Relaxed structures: Fm-3m Pt(100) on P21/c Co2Al9(001)

5 cells of Pt(100) on 1 of Co2Al9(001), with [031] along [100]; the film is strained by −0.1% and −1.5% in the plane and +1.4% along its normal. The learned potential PET-MAD placed the film on the substrate, for up to three pairs of terminations. DFT then relaxed up to 6 Å on each side of the interface, with the rest of the substrate held and the rest of the film rigid, and the same atoms of each slab alone.

The interface (Al27Co6Pt30), relaxed in r2SCAN+rVV10:
63
Lattice="6.127 0 0 0 6.2156 0 0 0 35.84" pbc="T T F"
Co 0.541 2.336 6.63
Al 1.907 0.555 6.822
Al 4.911 0.927 6.768
Al 2.31 3.698 7.054
Al 5.255 4.049 7.063
Co 3.601 5.516 7.84
Al 0.497 2.427 8.914
Al 2.998 1.248 9.255
Al 1.662 5.065 9.331
Al 5.331 6.162 9.288
Al 4.024 3.788 9.618
Co 0.986 0.729 10.649
Al 5.015 1.821 11.164
Al 1.908 2.89 11.203
Al 6.107 4.902 11.525
Al 3.09 5.996 11.515
Co 4.002 3.838 12.059
Al 0.904 0.69 13.132
Al 3.341 1.89 13.396
Al 2.025 4.296 13.445
Al 5.756 3.089 13.453
Al 4.484 5.543 13.817
Co 1.378 2.403 14.922
Al 2.335 0.266 15.463
Al 5.414 1.352 15.458
Al 3.494 3.339 15.586
Al 0.447 4.52 15.607
Co 4.431 5.482 16.241
Al 1.359 2.4 17.437
Al 3.848 1.181 17.641
Al 5.002 3.65 17.712
Al 2.566 4.938 17.666
Al 0.136 6.112 17.68
Pt 1.96 0.577 19.244
Pt 5.668 1.804 19.261
Pt 3.164 3.02 19.264
Pt 0.757 4.257 19.273
Pt 4.413 5.529 19.306
Pt 3.806 1.176 21.371
Pt 1.357 2.412 21.389
Pt 5.035 3.654 21.374
Pt 2.577 4.9 21.376
Pt 0.14 6.149 21.375
Pt 1.974 0.55 23.362
Pt 5.645 1.792 23.363
Pt 3.199 3.039 23.363
Pt 0.744 4.281 23.363
Pt 4.423 5.522 23.361
Pt 3.809 1.173 25.332
Pt 1.359 2.416 25.332
Pt 5.035 3.659 25.332
Pt 2.584 4.902 25.332
Pt 0.133 6.145 25.332
Pt 1.971 0.553 27.319
Pt 5.647 1.796 27.319
Pt 3.196 3.039 27.319
Pt 0.746 4.282 27.319
Pt 4.422 5.525 27.319
Pt 3.808 1.174 29.255
Pt 1.357 2.417 29.255
Pt 5.033 3.66 29.255
Pt 2.582 4.903 29.255
Pt 0.132 6.146 29.255

The strained slab of Fm-3m Pt(100) alone (Pt30), relaxed in r2SCAN+rVV10:
30
Lattice="6.127 0 0 0 6.2156 0 0 0 23.04" pbc="T T F"
Pt 1.987 0.567 6.608
Pt 5.662 1.81 6.606
Pt 3.21 3.054 6.609
Pt 0.759 4.297 6.609
Pt 4.436 5.539 6.609
Pt 3.821 1.183 8.542
Pt 1.369 2.426 8.542
Pt 5.046 3.67 8.542
Pt 2.595 4.912 8.543
Pt 0.145 6.155 8.542
Pt 1.979 0.555 10.527
Pt 5.656 1.798 10.527
Pt 3.205 3.041 10.527
Pt 0.754 4.284 10.527
Pt 4.43 5.527 10.528
Pt 3.818 1.174 12.51
Pt 1.367 2.417 12.51
Pt 5.043 3.66 12.51
Pt 2.592 4.903 12.51
Pt 0.142 6.146 12.51
Pt 1.979 0.554 14.497
Pt 5.655 1.797 14.497
Pt 3.205 3.041 14.497
Pt 0.754 4.284 14.497
Pt 4.43 5.527 14.497
Pt 3.816 1.175 16.433
Pt 1.365 2.418 16.433
Pt 5.041 3.662 16.433
Pt 2.591 4.905 16.433
Pt 0.14 6.148 16.433

The interface (Al27Co6Pt30), relaxed in r2SCAN+rVV10:
63
Lattice="6.127 0 0 0 6.2156 0 0 0 35.84" pbc="T T F"
Al 6.042 0.466 6.623
Al 2.478 1.768 6.731
Al 4.757 3.06 6.703
Al 1.151 4.339 6.798
Al 3.618 5.468 7.179
Co 0.536 2.356 8.018
Al 1.474 0.222 8.793
Al 4.535 1.359 8.757
Al 2.643 3.346 8.956
Al 5.651 4.42 8.974
Co 3.576 5.493 9.603
Al 0.484 2.414 10.552
Al 2.947 1.211 10.958
Al 1.625 4.986 11.013
Al 5.352 6.21 10.966
Al 4.079 3.813 11.307
Co 0.981 0.73 12.348
Al 5.069 1.821 12.97
Al 1.903 2.858 12.962
Al 3.027 5.936 13.172
Al 0.023 4.858 13.26
Co 4.028 3.826 13.735
Al 0.939 0.698 14.794
Al 3.356 1.902 15.094
Al 2.142 4.283 15.314
Al 4.489 5.702 15.332
Al 5.578 3.323 15.562
Co 1.418 2.272 16.432
Al 2.394 0.259 17.409
Al 5.673 1.136 17.383
Co 4.551 5.138 17.55
Al 3.39 2.963 17.639
Al 0.693 4.1 17.745
Pt 1.449 2.14 19.126
Pt 3.946 0.953 19.235
Pt 2.678 4.695 19.302
Pt 0.257 5.925 19.306
Pt 5.129 3.394 19.417
Pt 2.071 0.328 21.339
Pt 5.77 1.556 21.362
Pt 3.273 2.771 21.354
Pt 0.87 4.034 21.364
Pt 4.522 5.303 21.37
Pt 3.913 0.927 23.339
Pt 1.463 2.172 23.348
Pt 5.133 3.416 23.338
Pt 2.69 4.661 23.338
Pt 0.239 5.9 23.343
Pt 2.074 0.306 25.31
Pt 5.75 1.55 25.31
Pt 3.3 2.793 25.31
Pt 0.849 4.036 25.31
Pt 4.525 5.279 25.31
Pt 3.912 0.93 27.297
Pt 1.461 2.173 27.297
Pt 5.138 3.416 27.297
Pt 2.687 4.659 27.297
Pt 0.236 5.902 27.297
Pt 2.072 0.307 29.233
Pt 5.749 1.551 29.233
Pt 3.298 2.794 29.233
Pt 0.847 4.037 29.233
Pt 4.523 5.28 29.233
